Relaxed structures from a DFT study of CHCC(CH)CHC adsorbed on Ru(10-15)

They can include metastable forms and reference structures, such as a clean host or a free molecule. Learned potentials proposed many of the starting structures, and made any amorphous part.

A slab (C6H3Ru80), relaxed in rev-vdW-DF2 with the first 40 atoms held:
89
Lattice="12.5651 0 0 -1.1695 10.7792 0 0 0 22.5" pbc="T T F"
Ru 6.883 0.747 6
Ru 6.591 3.442 6
Ru 6.299 6.136 6
Ru 6.006 8.831 6
Ru 0.308 0.034 6.134
Ru 0.016 2.728 6.134
Ru -0.276 5.423 6.134
Ru -0.569 8.118 6.134
Ru 4.544 1.856 6.804
Ru 4.252 4.551 6.804
Ru 3.96 7.246 6.804
Ru 3.667 9.941 6.804
Ru 10.535 1.143 6.937
Ru 10.242 3.838 6.937
Ru 9.95 6.533 6.937
Ru 9.657 9.227 6.937
Ru 2.498 0.271 7.607
Ru 2.205 2.966 7.607
Ru 1.913 5.661 7.607
Ru 1.621 8.355 7.607
Ru 8.196 2.252 7.741
Ru 7.903 4.947 7.741
Ru 7.611 7.642 7.741
Ru 7.318 10.337 7.741
Ru 0.159 1.381 8.411
Ru -0.134 4.075 8.411
Ru -0.426 6.77 8.411
Ru -0.718 9.465 8.411
Ru 6.149 0.667 8.544
Ru 5.857 3.362 8.544
Ru 5.564 6.057 8.544
Ru 5.272 8.752 8.544
Ru 10.385 2.49 9.214
Ru 10.092 5.185 9.214
Ru 9.8 7.88 9.214
Ru 9.508 10.574 9.214
Ru 3.81 1.777 9.348
Ru 3.518 4.471 9.348
Ru 3.225 7.166 9.348
Ru 2.933 9.861 9.348
Ru 8.348 0.881 10.017
Ru 8.03 3.606 10.02
Ru 7.763 6.291 10.02
Ru 7.473 8.992 10.018
Ru 1.769 0.183 10.125
Ru 1.469 2.882 10.127
Ru 1.182 5.58 10.112
Ru 0.882 8.274 10.114
Ru 5.976 2.031 10.791
Ru 5.701 4.707 10.807
Ru 5.419 7.407 10.805
Ru 5.112 10.083 10.798
Ru 11.985 1.306 10.944
Ru 11.689 4.012 10.933
Ru 11.374 6.692 10.948
Ru 11.098 9.403 10.958
Ru 3.91 0.434 11.648
Ru 3.614 3.137 11.624
Ru 3.043 8.508 11.644
Ru 9.624 2.387 11.683
Ru 3.335 5.824 11.654
Ru 9.044 7.791 11.742
Ru 9.334 5.101 11.823
Ru 8.735 10.472 11.839
Ru 1.62 1.519 12.348
Ru 1.301 4.25 12.34
Ru 0.975 6.92 12.334
Ru 0.736 9.595 12.34
Ru 7.542 0.793 12.491
Ru 6.942 6.228 12.487
Ru 6.653 8.883 12.481
Ru 7.346 3.593 12.644
Ru 12.167 0.006 13.105
Ru 11.933 2.696 13.067
Ru 11.594 5.366 13.106
Ru 11.319 8.048 13.094
Ru 4.971 4.68 13.236
Ru 4.712 7.332 13.233
Ru 4.383 9.978 13.233
Ru 5.261 1.96 13.258
C 9.989 2.778 13.719
C 9.232 4.037 13.688
C 10.288 0.246 13.924
C 9.474 1.466 14.076
C 7.07 2.179 14.062
C 8.089 1.312 14.554
H 9.062 4.6 14.621
H 8.823 10.222 14.622
H 7.882 0.532 15.295

A slab (C6H3Ru80), relaxed in rev-vdW-DF2 with the first 40 atoms held:
89
Lattice="12.5651 0 0 -1.1695 10.7792 0 0 0 22.5" pbc="T T F"
Ru 6.883 0.747 6
Ru 6.591 3.442 6
Ru 6.299 6.136 6
Ru 6.006 8.831 6
Ru 0.308 0.034 6.134
Ru 0.016 2.728 6.134
Ru -0.276 5.423 6.134
Ru -0.569 8.118 6.134
Ru 4.544 1.856 6.804
Ru 4.252 4.551 6.804
Ru 3.96 7.246 6.804
Ru 3.667 9.941 6.804
Ru 10.535 1.143 6.937
Ru 10.242 3.838 6.937
Ru 9.95 6.533 6.937
Ru 9.657 9.227 6.937
Ru 2.498 0.271 7.607
Ru 2.205 2.966 7.607
Ru 1.913 5.661 7.607
Ru 1.621 8.355 7.607
Ru 8.196 2.252 7.741
Ru 7.903 4.947 7.741
Ru 7.611 7.642 7.741
Ru 7.318 10.337 7.741
Ru 0.159 1.381 8.411
Ru -0.134 4.075 8.411
Ru -0.426 6.77 8.411
Ru -0.718 9.465 8.411
Ru 6.149 0.667 8.544
Ru 5.857 3.362 8.544
Ru 5.564 6.057 8.544
Ru 5.272 8.752 8.544
Ru 10.385 2.49 9.214
Ru 10.092 5.185 9.214
Ru 9.8 7.88 9.214
Ru 9.508 10.574 9.214
Ru 3.81 1.777 9.348
Ru 3.518 4.471 9.348
Ru 3.225 7.166 9.348
Ru 2.933 9.861 9.348
Ru 8.325 0.903 10.003
Ru 8.025 3.612 10.005
Ru 7.758 6.296 10.019
Ru 7.467 8.995 10.015
Ru 1.769 0.194 10.117
Ru 1.473 2.884 10.112
Ru 1.178 5.587 10.116
Ru 0.891 8.274 10.114
Ru 5.992 1.993 10.802
Ru 5.711 4.72 10.802
Ru 5.399 7.404 10.779
Ru 5.136 10.098 10.801
Ru 11.983 1.298 10.927
Ru 11.081 9.389 10.944
Ru 11.689 3.993 10.963
Ru 11.384 6.687 10.952
Ru 3.923 0.423 11.637
Ru 3.631 3.112 11.637
Ru 3.344 5.822 11.628
Ru 3.058 8.503 11.644
Ru 9.627 2.445 11.7
Ru 9.053 7.831 11.733
Ru 9.38 5.165 11.786
Ru 8.772 10.482 11.795
Ru 1.609 1.533 12.324
Ru 1.334 4.25 12.321
Ru 1.005 6.932 12.343
Ru 0.692 9.616 12.327
Ru 6.995 6.187 12.543
Ru 6.657 8.849 12.479
Ru 7.522 0.805 12.599
Ru 7.166 3.49 12.595
Ru 11.313 8.06 13.097
Ru 11.079 10.73 13.102
C 9.451 1.051 13.233
Ru 5.275 1.921 13.244
Ru 11.867 2.655 13.191
Ru 4.946 4.628 13.238
Ru 11.74 5.315 13.176
Ru 4.721 7.319 13.223
Ru 4.43 10.006 13.233
C 9.046 3.816 13.43
C 8.325 5.019 13.714
C 10.161 1.729 14.322
C 10.083 3.202 14.294
C 11.179 4.058 14.707
H 8.435 5.463 14.714
H 10.482 1.21 15.235
H 11.653 3.994 15.695

A slab (C6H3Ru80), relaxed in rev-vdW-DF2 with the first 40 atoms held:
89
Lattice="12.5651 0 0 -1.1695 10.7792 0 0 0 22.5" pbc="T T F"
Ru 6.883 0.747 6
Ru 6.591 3.442 6
Ru 6.299 6.136 6
Ru 6.006 8.831 6
Ru 0.308 0.034 6.134
Ru 0.016 2.728 6.134
Ru -0.276 5.423 6.134
Ru -0.569 8.118 6.134
Ru 4.544 1.856 6.804
Ru 4.252 4.551 6.804
Ru 3.96 7.246 6.804
Ru 3.667 9.941 6.804
Ru 10.535 1.143 6.937
Ru 10.242 3.838 6.937
Ru 9.95 6.533 6.937
Ru 9.657 9.227 6.937
Ru 2.498 0.271 7.607
Ru 2.205 2.966 7.607
Ru 1.913 5.661 7.607
Ru 1.621 8.355 7.607
Ru 8.196 2.252 7.741
Ru 7.903 4.947 7.741
Ru 7.611 7.642 7.741
Ru 7.318 10.337 7.741
Ru 0.159 1.381 8.411
Ru -0.134 4.075 8.411
Ru -0.426 6.77 8.411
Ru -0.718 9.465 8.411
Ru 6.149 0.667 8.544
Ru 5.857 3.362 8.544
Ru 5.564 6.057 8.544
Ru 5.272 8.752 8.544
Ru 10.385 2.49 9.214
Ru 10.092 5.185 9.214
Ru 9.8 7.88 9.214
Ru 9.508 10.574 9.214
Ru 3.81 1.777 9.348
Ru 3.518 4.471 9.348
Ru 3.225 7.166 9.348
Ru 2.933 9.861 9.348
Ru 8.348 0.91 10.021
Ru 8.066 3.587 10.021
Ru 7.749 6.291 10.015
Ru 7.463 8.994 10.015
Ru 1.757 0.192 10.119
Ru 1.474 2.883 10.12
Ru 1.178 5.582 10.127
Ru 0.889 8.288 10.105
Ru 5.988 2.003 10.798
Ru 5.691 4.724 10.796
Ru 5.405 7.403 10.804
Ru 5.131 10.101 10.8
Ru 11.689 3.983 10.941
Ru 11.388 6.705 10.941
Ru 11.093 9.377 10.95
Ru 11.973 1.311 10.97
Ru 3.914 0.424 11.645
Ru 3.621 3.122 11.64
Ru 3.322 5.829 11.626
Ru 9.34 5.109 11.725
Ru 9.012 7.807 11.733
Ru 3.041 8.52 11.653
Ru 8.754 10.48 11.739
Ru 9.609 2.393 11.845
Ru 1.6 1.522 12.347
Ru 1.324 4.211 12.349
Ru 1.012 6.971 12.32
Ru 0.723 9.646 12.326
Ru 7.524 0.799 12.48
Ru 7.253 3.49 12.499
Ru 7.005 6.28 12.548
Ru 6.669 8.897 12.48
Ru 11.857 2.686 13.113
Ru 11.76 5.368 13.098
Ru 11.04 10.709 13.093
Ru 5.259 1.885 13.234
Ru 4.669 7.382 13.238
Ru 11.23 7.975 13.155
Ru 4.427 10.027 13.232
Ru 4.952 4.648 13.255
C 9.741 5.353 13.723
C 9.963 2.859 13.947
C 6.778 4.909 14.027
C 9.152 4.08 14.1
C 10.294 6.508 14.289
H 9.655 2.046 14.629
C 7.762 4.011 14.561
H 7.503 3.252 15.308
H 10.289 6.656 15.382

A slab (C6H3Ru80), relaxed in rev-vdW-DF2 with the first 40 atoms held:
89
Lattice="12.5651 0 0 -1.1695 10.7792 0 0 0 22.5" pbc="T T F"
Ru 6.883 0.747 6
Ru 6.591 3.442 6
Ru 6.299 6.136 6
Ru 6.006 8.831 6
Ru 0.308 0.034 6.134
Ru 0.016 2.728 6.134
Ru -0.276 5.423 6.134
Ru -0.569 8.118 6.134
Ru 4.544 1.856 6.804
Ru 4.252 4.551 6.804
Ru 3.96 7.246 6.804
Ru 3.667 9.941 6.804
Ru 10.535 1.143 6.937
Ru 10.242 3.838 6.937
Ru 9.95 6.533 6.937
Ru 9.657 9.227 6.937
Ru 2.498 0.271 7.607
Ru 2.205 2.966 7.607
Ru 1.913 5.661 7.607
Ru 1.621 8.355 7.607
Ru 8.196 2.252 7.741
Ru 7.903 4.947 7.741
Ru 7.611 7.642 7.741
Ru 7.318 10.337 7.741
Ru 0.159 1.381 8.411
Ru -0.134 4.075 8.411
Ru -0.426 6.77 8.411
Ru -0.718 9.465 8.411
Ru 6.149 0.667 8.544
Ru 5.857 3.362 8.544
Ru 5.564 6.057 8.544
Ru 5.272 8.752 8.544
Ru 10.385 2.49 9.214
Ru 10.092 5.185 9.214
Ru 9.8 7.88 9.214
Ru 9.508 10.574 9.214
Ru 3.81 1.777 9.348
Ru 3.518 4.471 9.348
Ru 3.225 7.166 9.348
Ru 2.933 9.861 9.348
Ru 8.346 0.904 9.997
Ru 8.041 3.598 10.035
Ru 7.761 6.289 10.026
Ru 7.457 8.977 10.001
Ru 1.77 0.189 10.116
Ru 1.468 2.895 10.125
Ru 1.186 5.587 10.117
Ru 0.884 8.287 10.117
Ru 5.988 2.03 10.799
Ru 5.696 4.703 10.794
Ru 5.419 7.401 10.806
Ru 5.111 10.074 10.798
Ru 11.979 1.288 10.938
Ru 11.698 3.999 10.945
Ru 11.4 6.685 10.954
Ru 11.088 9.385 10.956
Ru 3.916 0.419 11.64
Ru 3.613 3.123 11.631
Ru 3.041 8.509 11.648
Ru 3.351 5.816 11.654
Ru 9.044 7.81 11.733
Ru 8.754 10.47 11.695
Ru 9.649 2.37 11.778
Ru 9.318 5.144 11.785
Ru 1.591 1.533 12.322
Ru 1.045 6.962 12.331
Ru 0.689 9.618 12.343
Ru 1.314 4.272 12.353
Ru 7.587 0.736 12.471
Ru 6.946 6.204 12.488
Ru 6.668 8.87 12.469
Ru 7.321 3.506 12.677
Ru 12.02 2.629 13.105
Ru 11.591 5.34 13.1
Ru 11.341 8.055 13.092
Ru 12.062 0.01 13.152
Ru 4.989 4.651 13.234
Ru 4.725 7.319 13.237
Ru 4.389 9.962 13.234
Ru 5.265 1.897 13.257
C 9.213 3.341 13.586
C 9.801 4.633 13.812
C 7.064 2.014 14.068
C 9.483 1.999 14.139
C 10.857 1.542 14.353
C 8.239 1.317 14.501
H 9.475 5.186 14.712
H 8.24 0.49 15.217
H 11.094 1.111 15.345

A slab (C6H3Ru80), relaxed in rev-vdW-DF2 with the first 40 atoms held:
89
Lattice="12.5651 0 0 -1.1695 10.7792 0 0 0 22.5" pbc="T T F"
Ru 6.883 0.747 6
Ru 6.591 3.442 6
Ru 6.299 6.136 6
Ru 6.006 8.831 6
Ru 0.308 0.034 6.134
Ru 0.016 2.728 6.134
Ru -0.276 5.423 6.134
Ru -0.569 8.118 6.134
Ru 4.544 1.856 6.804
Ru 4.252 4.551 6.804
Ru 3.96 7.246 6.804
Ru 3.667 9.941 6.804
Ru 10.535 1.143 6.937
Ru 10.242 3.838 6.937
Ru 9.95 6.533 6.937
Ru 9.657 9.227 6.937
Ru 2.498 0.271 7.607
Ru 2.205 2.966 7.607
Ru 1.913 5.661 7.607
Ru 1.621 8.355 7.607
Ru 8.196 2.252 7.741
Ru 7.903 4.947 7.741
Ru 7.611 7.642 7.741
Ru 7.318 10.337 7.741
Ru 0.159 1.381 8.411
Ru -0.134 4.075 8.411
Ru -0.426 6.77 8.411
Ru -0.718 9.465 8.411
Ru 6.149 0.667 8.544
Ru 5.857 3.362 8.544
Ru 5.564 6.057 8.544
Ru 5.272 8.752 8.544
Ru 10.385 2.49 9.214
Ru 10.092 5.185 9.214
Ru 9.8 7.88 9.214
Ru 9.508 10.574 9.214
Ru 3.81 1.777 9.348
Ru 3.518 4.471 9.348
Ru 3.225 7.166 9.348
Ru 2.933 9.861 9.348
Ru 8.323 0.895 10.027
Ru 8.051 3.592 10.024
Ru 7.75 6.281 10.001
Ru 7.464 8.978 9.996
Ru 1.767 0.198 10.13
Ru 1.475 2.891 10.114
Ru 1.183 5.595 10.115
Ru 0.884 8.276 10.122
Ru 5.997 2.001 10.801
Ru 5.72 4.705 10.804
Ru 5.407 7.381 10.8
Ru 5.112 10.113 10.792
Ru 11.984 1.31 10.939
Ru 11.693 4.003 10.935
Ru 11.384 6.694 10.961
Ru 11.101 9.397 10.951
Ru 3.907 0.438 11.626
Ru 3.335 5.82 11.649
Ru 3.026 8.512 11.644
Ru 9.628 2.428 11.73
Ru 3.638 3.117 11.657
Ru 9.338 5.104 11.736
Ru 9.05 7.776 11.693
Ru 8.759 10.453 11.726
Ru 1.59 1.561 12.34
Ru 1.354 4.283 12.317
Ru 0.986 6.918 12.344
Ru 0.706 9.628 12.333
Ru 7.257 3.497 12.487
Ru 6.962 6.175 12.471
Ru 6.707 8.823 12.478
Ru 7.684 0.842 12.693
Ru 11.873 2.701 13.098
Ru 11.627 5.328 13.086
Ru 11.181 8.13 13.148
Ru 5.29 1.961 13.234
Ru 5.022 4.622 13.231
Ru 4.68 7.27 13.233
Ru 4.383 10.002 13.24
Ru 11.044 10.726 13.164
C 9.63 0.506 13.607
C 10.702 1.389 14.022
C 8.549 9.901 14.137
C 6.16 10.13 14.068
C 9.92 9.391 14.336
C 7.272 9.349 14.534
H 10.782 1.581 15.115
H 7.197 8.526 15.25
H 10.144 9.03 15.361
